Relaxed structures: Pm-3m MgAg(100) on Fm-3m MgO(100)

4 cells of MgAg(100) on 5 of MgO(100), with [001] along [01-3]; the film is strained by +0.7% and +0.7% in the plane and −0.8% along its normal. The learned potential PET-MAD placed the film on the substrate, for up to three pairs of terminations. DFT then relaxed up to 6 Å on each side of the interface, with the rest of the substrate held and the rest of the film rigid, and the same atoms of each slab alone.

The interface (16 Ag, 61 Mg and 45 O atoms), relaxed in r2SCAN+rVV10:
122
Lattice="2.9591 5.9181 0 -5.9181 2.9591 0 0 0 44.8" pbc="T T F"
O -1.482 1.479 7.067
Mg -2.962 2.959 7.083
Mg -0.003 2.959 7.083
O -4.441 4.438 7.067
O -1.482 4.438 7.067
O 1.477 4.438 7.067
Mg -2.962 5.918 7.083
Mg -0.003 5.918 7.083
Mg 2.956 5.918 7.083
O -1.482 7.397 7.067
Mg -1.482 1.479 9.171
O -2.962 2.958 9.19
O -0.003 2.959 9.19
Mg -4.441 4.439 9.171
Mg -1.482 4.439 9.171
Mg 1.477 4.439 9.171
O -2.962 5.918 9.19
O -0.003 5.918 9.19
O 2.956 5.918 9.19
Mg -1.482 7.397 9.171
O -1.481 1.479 11.283
Mg -2.961 2.959 11.266
Mg -0.002 2.959 11.266
O -4.44 4.438 11.283
O -1.481 4.438 11.283
O 1.478 4.438 11.283
Mg -2.961 5.918 11.266
Mg -0.002 5.918 11.266
Mg 2.957 5.918 11.266
O -1.481 7.397 11.283
O 0 0 13.366
Mg -1.48 1.48 13.366
O -2.959 2.959 13.366
O 0 2.959 13.366
Mg -4.439 4.439 13.366
Mg -1.48 4.439 13.366
Mg 1.48 4.439 13.366
O -2.959 5.918 13.366
O 0 5.918 13.366
Mg -1.48 7.398 13.366
Mg 0 0 15.458
O -1.48 1.48 15.458
Mg -2.959 2.959 15.458
Mg 0 2.959 15.458
O -4.439 4.439 15.458
O -1.48 4.439 15.458
O 1.48 4.439 15.458
Mg -2.959 5.918 15.458
Mg 0 5.918 15.458
O -1.48 7.398 15.458
O 0 0 17.551
Mg -1.48 1.48 17.551
O -2.959 2.959 17.551
O 0 2.959 17.551
Mg -4.439 4.439 17.551
Mg -1.48 4.439 17.551
Mg 1.48 4.439 17.551
O -2.959 5.918 17.551
O 0 5.918 17.551
Mg -1.48 7.398 17.551
Mg -5.917 2.959 19.649
Mg 0.001 2.961 19.65
O 1.48 4.44 19.649
Mg -2.96 5.918 19.649
Mg 0.001 5.918 19.65
O -1.48 7.396 19.649
O -1.477 1.479 19.651
Mg -2.959 2.958 19.65
O -4.438 4.438 19.65
O -1.481 4.439 19.651
O -2.964 2.952 21.748
O 0.008 2.965 21.748
Mg -1.474 1.477 21.751
Mg -4.438 4.438 21.751
Mg -1.482 4.441 21.75
Mg 1.484 4.444 21.751
O -2.964 5.925 21.756
O 0.001 5.919 21.752
Mg -1.483 7.393 21.75
O -2.954 8.87 21.756
O -1.473 1.48 23.84
Mg -2.94 2.948 23.84
Mg -0.013 2.973 23.841
O -1.482 4.439 23.834
Mg -5.904 2.98 23.873
O -4.437 4.437 23.858
O 1.481 4.452 23.902
Mg -2.972 5.893 23.869
Mg -0.002 5.919 23.852
O -1.483 7.384 23.9
Ag 1.491 5.021 26.461
Ag -1.59 6.818 26.468
Ag -0.011 2.088 26.664
Ag -3.158 3.686 26.683
Mg -2.301 1.384 28.046
Mg -0.815 4.452 27.981
Mg -5.308 2.879 28.216
Mg -3.739 5.921 28.154
Ag -0.106 2.213 29.757
Ag -3.005 3.651 29.756
Ag 1.346 5.131 29.802
Ag -1.524 6.594 29.798
Mg -2.301 1.438 31.391
Mg -5.261 2.917 31.391
Mg -0.822 4.397 31.391
Mg -3.781 5.876 31.391
Ag -0.082 2.177 33.021
Ag -3.041 3.657 33.021
Ag 1.397 5.136 33.021
Ag -1.562 6.616 33.021
Mg -2.301 1.437 34.603
Mg -5.26 2.916 34.603
Mg -0.822 4.396 34.603
Mg -3.781 5.875 34.603
Ag -0.082 2.177 36.258
Ag -3.041 3.657 36.258
Ag 1.398 5.136 36.258
Ag -1.561 6.616 36.258
Mg -2.301 1.437 37.787
Mg -5.261 2.916 37.787
Mg -0.822 4.396 37.787
Mg -3.781 5.875 37.787

The strained slab of Pm-3m MgAg(100) alone (16 Ag and 16 Mg atoms), relaxed in r2SCAN+rVV10:
32
Lattice="2.9591 5.9181 0 -5.9181 2.9591 0 0 0 25.6" pbc="T T F"
Ag -0.073 2.175 7.191
Ag -3.032 3.655 7.191
Ag 1.406 5.134 7.191
Ag -1.553 6.614 7.191
Mg -2.293 1.435 8.705
Mg -5.252 2.915 8.705
Mg -0.813 4.394 8.705
Mg -3.772 5.874 8.705
Ag -0.074 2.175 10.382
Ag -3.033 3.655 10.382
Ag 1.406 5.135 10.382
Ag -1.553 6.614 10.382
Mg -2.293 1.435 11.986
Mg -5.252 2.915 11.986
Mg -0.813 4.394 11.986
Mg -3.772 5.874 11.986
Ag -0.073 2.175 13.616
Ag -3.033 3.655 13.616
Ag 1.406 5.134 13.616
Ag -1.553 6.614 13.616
Mg -2.292 1.434 15.198
Mg -5.251 2.914 15.198
Mg -0.813 4.394 15.198
Mg -3.772 5.873 15.198
Ag -0.073 2.175 16.852
Ag -3.032 3.655 16.852
Ag 1.406 5.134 16.852
Ag -1.553 6.614 16.852
Mg -2.293 1.435 18.382
Mg -5.252 2.914 18.382
Mg -0.813 4.394 18.382
Mg -3.772 5.873 18.382

The interface (16 Ag, 61 Mg and 45 O atoms), relaxed in r2SCAN+rVV10:
122
Lattice="2.9591 5.9181 0 -5.9181 2.9591 0 0 0 44.8" pbc="T T F"
O -1.482 1.479 6.984
Mg -2.962 2.959 7
Mg -0.003 2.959 7
O -4.441 4.438 6.984
O -1.482 4.438 6.984
O 1.477 4.438 6.984
Mg -2.962 5.918 7
Mg -0.003 5.918 7
Mg 2.956 5.918 7
O -1.482 7.397 6.984
Mg -1.482 1.479 9.088
O -2.962 2.958 9.107
O -0.003 2.959 9.107
Mg -4.441 4.439 9.088
Mg -1.482 4.439 9.088
Mg 1.477 4.439 9.088
O -2.962 5.918 9.107
O -0.003 5.918 9.107
O 2.956 5.918 9.107
Mg -1.482 7.397 9.088
O -1.481 1.479 11.2
Mg -2.961 2.959 11.182
Mg -0.002 2.959 11.182
O -4.44 4.438 11.2
O -1.481 4.438 11.2
O 1.478 4.438 11.2
Mg -2.961 5.918 11.182
Mg -0.002 5.918 11.182
Mg 2.957 5.918 11.182
O -1.481 7.397 11.2
O 0 0 13.282
Mg -1.48 1.48 13.282
O -2.959 2.959 13.282
O 0 2.959 13.282
Mg -4.439 4.439 13.282
Mg -1.48 4.439 13.282
Mg 1.48 4.439 13.282
O -2.959 5.918 13.282
O 0 5.918 13.282
Mg -1.48 7.398 13.282
Mg 0 0 15.375
O -1.48 1.48 15.375
Mg -2.959 2.959 15.375
Mg 0 2.959 15.375
O -4.439 4.439 15.375
O -1.48 4.439 15.375
O 1.48 4.439 15.375
Mg -2.959 5.918 15.375
Mg 0 5.918 15.375
O -1.48 7.398 15.375
O 0 0 17.467
Mg -1.48 1.48 17.467
O -2.959 2.959 17.467
O 0 2.959 17.467
Mg -4.439 4.439 17.467
Mg -1.48 4.439 17.467
Mg 1.48 4.439 17.467
O -2.959 5.918 17.467
O 0 5.918 17.467
Mg -1.48 7.398 17.467
Mg -0.001 0.001 19.566
O -1.48 1.483 19.565
Mg -2.96 2.958 19.566
Mg 0.001 2.961 19.566
O -4.438 4.439 19.556
O -1.479 4.435 19.565
O 1.484 4.439 19.565
Mg -2.957 5.917 19.566
Mg 0 5.918 19.569
O -1.483 7.397 19.565
Mg -4.438 4.439 21.639
O 0 5.918 21.643
Mg -1.478 1.486 21.67
O 0.019 2.944 21.668
O -5.903 2.977 21.668
O -2.977 2.974 21.668
Mg -1.48 4.433 21.67
Mg 1.486 4.438 21.67
O -2.974 5.9 21.668
Mg -1.485 7.399 21.67
O -1.477 1.488 23.736
O -1.481 4.431 23.737
O 1.488 4.437 23.736
Mg 0.001 5.918 23.728
O -1.487 7.4 23.737
Mg -2.954 2.924 23.785
Mg -0.004 2.995 23.784
Mg -2.923 5.923 23.784
Mg 2.924 5.914 23.784
O -4.438 4.439 24.06
Mg -4.436 4.442 26.278
Mg -1.476 2.966 26.759
Mg -2.955 7.403 26.759
Mg 0.006 5.925 26.948
Ag -0.601 0.781 28.201
Ag -3.73 2.359 28.201
Ag 0.778 3.57 28.2
Ag -2.349 5.15 28.2
Mg -1.475 2.966 29.925
Mg 0.004 5.924 29.924
Mg -2.955 7.404 29.925
Mg -4.434 4.445 29.976
Ag -0.735 0.746 31.573
Ag -3.694 2.226 31.573
Ag 0.744 3.705 31.573
Ag -2.215 5.185 31.573
Mg -1.475 2.965 33.203
Mg -4.434 4.445 33.203
Mg 0.005 5.924 33.203
Mg -2.954 7.404 33.203
Ag -0.736 0.747 34.802
Ag -3.695 2.227 34.802
Ag 0.743 3.707 34.802
Ag -2.216 5.186 34.802
Mg -1.476 2.964 36.453
Mg -4.435 4.444 36.453
Mg 0.004 5.923 36.453
Mg -2.955 7.403 36.453
Ag -0.736 0.746 37.972
Ag -3.695 2.225 37.972
Ag 0.744 3.705 37.972
Ag -2.216 5.184 37.972

The strained slab of Pm-3m MgAg(100) alone (16 Ag and 16 Mg atoms), relaxed in r2SCAN+rVV10:
32
Lattice="2.9591 5.9181 0 -5.9181 2.9591 0 0 0 25.6" pbc="T T F"
Mg -1.472 2.967 7.163
Mg -4.433 4.447 7.162
Mg 0.006 5.926 7.162
Mg -2.953 7.406 7.161
Ag -0.734 0.747 8.694
Ag -3.693 2.227 8.692
Ag 0.747 3.708 8.695
Ag -2.214 5.187 8.693
Mg -1.474 2.967 10.373
Mg -4.433 4.446 10.373
Mg 0.006 5.927 10.373
Mg -2.952 7.406 10.374
Ag -0.734 0.748 11.992
Ag -3.693 2.228 11.992
Ag 0.746 3.707 11.992
Ag -2.213 5.186 11.992
Mg -1.474 2.967 13.622
Mg -4.433 4.447 13.622
Mg 0.006 5.926 13.622
Mg -2.953 7.406 13.622
Ag -0.735 0.749 15.221
Ag -3.694 2.229 15.221
Ag 0.745 3.708 15.221
Ag -2.215 5.188 15.221
Mg -1.475 2.966 16.872
Mg -4.434 4.446 16.872
Mg 0.005 5.925 16.872
Mg -2.954 7.405 16.872
Ag -0.735 0.748 18.391
Ag -3.694 2.227 18.391
Ag 0.745 3.707 18.391
Ag -2.214 5.186 18.391
